Relaxed surfaces of Ti6N3O7 (Cm)

Miller indices refer to the conventional cell with roughly a = 9.6 Å, b = 3.8 Å, c = 10.0 Å, beta = 90.3°. A slab's termination, or an adsorbate's site, needn't be the most stable one. Unless it was free, the lattice is the bulk crystal's, which may come from another functional.

A (110) slab (9 N, 21 O and 18 Ti atoms), relaxed in r2SCAN with the first 24 atoms held:
48
Lattice="5.1454 0 0 -0.0702 9.9159 0 0 0 24.068" pbc="T T F"
N 2.496 9.151 6.114
O 2.479 5.652 6.177
N 3.185 2.485 6.44
Ti 3.278 7.503 6.654
Ti 3.793 0.618 6.77
Ti 3.787 4.233 6.81
O 4.829 6.12 6.818
O 4.72 8.693 7.137
O 0.519 1.139 7.255
O 0.44 3.798 7.368
Ti 1.207 5.635 7.618
Ti 1.224 9.246 7.691
Ti 1.747 2.449 7.863
N 2.099 7.404 8.09
O 2.883 0.668 8.356
O 2.812 4.302 8.366
O 0.891 5.589 9.654
N 0.95 9.241 9.688
N 1.609 2.465 9.933
Ti 1.888 7.503 10.059
Ti 2.416 0.648 10.251
Ti 2.43 4.235 10.267
O 3.26 6.107 10.605
O 3.259 8.713 10.612
O 4.174 1.147 10.905
O 4.108 3.764 10.906
Ti 4.922 5.673 11.227
Ti 4.928 9.2 11.258
Ti 0.278 2.442 11.403
N 0.613 7.399 11.616
O 1.307 4.299 11.915
O 1.4 0.679 11.954
O 4.56 5.6 13.169
N 4.589 9.222 13.227
N 0.089 2.448 13.426
Ti 0.439 7.466 13.649
Ti 1.002 0.611 13.861
Ti 1.008 4.258 13.872
O 1.775 6.063 14.225
O 1.765 8.734 14.257
O 2.636 1.147 14.59
O 2.573 3.714 14.577
Ti 3.57 5.653 14.718
Ti 3.582 9.213 14.738
Ti 4.08 2.43 14.85
N 4.189 7.387 15.124
O 4.927 0.758 15.428
O 4.864 4.195 15.361

A (110) slab (9 N, 21 O and 18 Ti atoms), relaxed in r2SCAN with the first 24 atoms held:
48
Lattice="5.1454 0 0 -0.0702 9.9159 0 0 0 24.068" pbc="T T F"
O 4.959 0.756 6.134
O 4.894 4.202 6.194
N 4.219 7.395 6.436
Ti 4.109 2.432 6.698
Ti 3.596 5.659 6.829
Ti 3.612 9.217 6.822
O 2.668 1.153 6.981
O 2.601 3.719 6.984
O 1.806 6.069 7.348
O 1.799 8.738 7.324
Ti 1.032 0.617 7.712
Ti 1.035 4.264 7.69
Ti 0.466 7.469 7.922
N 0.128 2.452 8.122
N 4.622 9.231 8.334
O 4.582 5.597 8.382
O 1.419 0.693 9.654
O 1.311 4.305 9.687
N 0.599 7.394 9.963
Ti 0.277 2.449 10.107
Ti 4.905 5.666 10.305
Ti 4.919 9.216 10.289
O 4.164 1.149 10.615
O 4.096 3.762 10.635
O 3.254 6.108 10.927
O 3.253 8.713 10.91
Ti 2.396 0.66 11.298
Ti 2.409 4.232 11.276
Ti 1.89 7.505 11.47
N 1.604 2.462 11.652
O 0.909 5.602 11.946
N 0.958 9.245 11.9
O 2.903 0.669 13.205
O 2.834 4.305 13.19
N 2.139 7.41 13.465
Ti 1.767 2.451 13.712
Ti 1.24 5.644 13.947
Ti 1.258 9.244 13.877
O 0.469 3.803 14.205
O 0.549 1.14 14.326
O 4.75 8.698 14.429
Ti 3.813 4.239 14.74
O 4.859 6.125 14.746
Ti 3.82 0.615 14.784
Ti 3.311 7.504 14.904
N 3.208 2.49 15.115
O 2.514 5.656 15.385
N 2.53 9.154 15.45

A (110) slab with H added as an adsorbate (1 H, 18 N, 42 O and 36 Ti atoms), relaxed in r2SCAN with the first 48 atoms held:
97
Lattice="-10.2909 0 0 -5.0752 -9.9159 0 0 0 24.068" pbc="T T F"
O -10.407 -9.16 6.134
O -5.261 -9.16 6.134
O -10.472 -5.714 6.194
O -5.327 -5.714 6.194
N -11.147 -2.521 6.436
N -6.002 -2.521 6.436
Ti -11.257 -7.484 6.698
Ti -6.112 -7.484 6.698
Ti -11.77 -4.257 6.829
Ti -6.625 -4.257 6.829
Ti -6.608 -0.699 6.822
Ti -1.463 -0.699 6.822
O -12.698 -8.763 6.981
O -7.553 -8.763 6.981
O -12.765 -6.197 6.984
O -7.619 -6.197 6.984
O -8.414 -3.847 7.348
O -3.269 -3.847 7.348
O -8.421 -1.178 7.324
O -3.276 -1.178 7.324
Ti -14.334 -9.299 7.712
Ti -9.188 -9.299 7.712
Ti -9.185 -5.651 7.69
Ti -4.04 -5.651 7.69
Ti -9.755 -2.447 7.922
Ti -4.609 -2.447 7.922
N -10.093 -7.464 8.122
N -4.947 -7.464 8.122
N -5.599 -0.685 8.334
N -0.453 -0.685 8.334
O -10.784 -4.319 8.382
O -5.639 -4.319 8.382
O -13.947 -9.222 9.654
O -8.802 -9.222 9.654
O -8.91 -5.611 9.687
O -3.764 -5.611 9.687
N -9.621 -2.522 9.963
N -4.476 -2.522 9.963
Ti -9.944 -7.467 10.107
Ti -4.799 -7.467 10.107
Ti -10.462 -4.25 10.305
Ti -5.316 -4.25 10.305
Ti -10.447 -0.7 10.289
Ti -5.302 -0.7 10.289
O -11.202 -8.766 10.615
O -6.056 -8.766 10.615
O -11.27 -6.153 10.635
O -6.125 -6.153 10.635
O -12.114 -3.806 10.928
O -6.968 -3.807 10.924
O -6.969 -1.203 10.908
O -1.831 -1.201 10.902
Ti -12.975 -9.251 11.307
Ti -7.819 -9.236 11.304
Ti -12.956 -5.693 11.281
Ti -7.81 -5.687 11.283
Ti -8.329 -2.409 11.463
Ti -3.176 -2.421 11.461
N -13.766 -7.453 11.65
N -8.621 -7.453 11.656
N -9.268 -0.665 11.906
N -4.133 -0.654 11.915
O -9.31 -4.323 11.952
O -4.163 -4.317 11.96
O -7.298 -9.253 13.215
O -12.449 -9.249 13.206
O -12.511 -5.615 13.192
O -7.363 -5.606 13.189
N -8.075 -2.505 13.464
N -2.91 -2.481 13.478
Ti -13.561 -7.451 13.702
Ti -8.431 -7.467 13.711
Ti -3.841 -0.667 13.815
Ti -8.957 -4.275 13.927
Ti -3.824 -4.274 13.933
Ti -8.968 -0.686 13.872
O -9.726 -6.116 14.227
O -4.58 -6.105 14.226
O -4.521 -8.769 14.328
O -9.644 -8.786 14.362
O -10.637 -1.215 14.427
O -5.435 -1.222 14.478
Ti -11.529 -5.692 14.747
Ti -6.387 -5.65 14.746
O -10.495 -3.781 14.72
O -5.346 -3.789 14.742
Ti -11.544 -9.292 14.792
Ti -6.348 -9.193 14.779
Ti -1.723 -2.47 14.893
Ti -6.91 -2.411 14.908
N -12.126 -7.431 15.136
N -6.969 -7.42 15.151
O -7.69 -4.252 15.391
O -2.523 -4.24 15.391
N -7.687 -0.767 15.453
N -2.504 -0.74 15.589
H -3.132 -0.551 16.367

A (110) slab with H added as an adsorbate (1 H, 18 N, 42 O and 36 Ti atoms), relaxed in r2SCAN with the first 48 atoms held:
97
Lattice="-10.2909 0 0 -5.0752 -9.9159 0 0 0 24.068" pbc="T T F"
O -10.407 -9.16 6.134
O -5.261 -9.16 6.134
O -10.472 -5.714 6.194
O -5.327 -5.714 6.194
N -11.147 -2.521 6.436
N -6.002 -2.521 6.436
Ti -11.257 -7.484 6.698
Ti -6.112 -7.484 6.698
Ti -11.77 -4.257 6.829
Ti -6.625 -4.257 6.829
Ti -6.608 -0.699 6.822
Ti -1.463 -0.699 6.822
O -12.698 -8.763 6.981
O -7.553 -8.763 6.981
O -12.765 -6.197 6.984
O -7.619 -6.197 6.984
O -8.414 -3.847 7.348
O -3.269 -3.847 7.348
O -8.421 -1.178 7.324
O -3.276 -1.178 7.324
Ti -14.334 -9.299 7.712
Ti -9.188 -9.299 7.712
Ti -9.185 -5.651 7.69
Ti -4.04 -5.651 7.69
Ti -9.755 -2.447 7.922
Ti -4.609 -2.447 7.922
N -10.093 -7.464 8.122
N -4.947 -7.464 8.122
N -5.599 -0.685 8.334
N -0.453 -0.685 8.334
O -10.784 -4.319 8.382
O -5.639 -4.319 8.382
O -13.947 -9.222 9.654
O -8.802 -9.222 9.654
O -8.91 -5.611 9.687
O -3.764 -5.611 9.687
N -9.621 -2.522 9.963
N -4.476 -2.522 9.963
Ti -9.944 -7.467 10.107
Ti -4.799 -7.467 10.107
Ti -10.462 -4.25 10.305
Ti -5.316 -4.25 10.305
Ti -10.447 -0.7 10.289
Ti -5.302 -0.7 10.289
O -11.202 -8.766 10.615
O -6.056 -8.766 10.615
O -11.27 -6.153 10.635
O -6.125 -6.153 10.635
O -12.114 -3.811 10.93
O -6.966 -3.807 10.93
O -6.972 -1.201 10.911
O -1.823 -1.205 10.907
Ti -12.974 -9.248 11.309
Ti -7.828 -9.247 11.302
Ti -12.954 -5.686 11.286
Ti -7.813 -5.692 11.278
Ti -8.329 -2.412 11.464
Ti -3.181 -2.409 11.465
N -13.784 -7.454 11.659
N -8.623 -7.453 11.655
N -9.266 -0.656 11.914
N -4.117 -0.662 11.903
O -9.311 -4.324 11.95
O -4.163 -4.327 11.96
O -12.426 -9.213 13.212
O -7.302 -9.247 13.206
O -12.484 -5.649 13.194
O -7.383 -5.609 13.195
N -8.08 -2.505 13.471
N -2.928 -2.503 13.465
Ti -13.637 -7.464 13.679
Ti -8.447 -7.472 13.718
Ti -8.947 -4.273 13.922
Ti -3.833 -4.262 13.931
Ti -8.962 -0.678 13.86
Ti -3.795 -0.667 13.86
O -9.758 -6.114 14.218
O -4.591 -6.114 14.225
O -9.66 -8.783 14.342
O -4.519 -8.766 14.34
O -5.469 -1.222 14.408
O -10.596 -1.22 14.452
Ti -11.512 -5.583 14.74
O -10.503 -3.808 14.737
O -5.347 -3.785 14.747
Ti -11.521 -9.384 14.784
Ti -6.403 -9.291 14.799
Ti -6.409 -5.68 14.754
Ti -6.901 -2.426 14.905
Ti -1.76 -2.398 14.909
N -6.996 -7.427 15.138
N -12.177 -7.426 15.277
O -7.69 -4.259 15.392
O -2.539 -4.256 15.393
N -7.663 -0.766 15.473
N -2.537 -0.76 15.459
H -12.733 -7.473 16.135
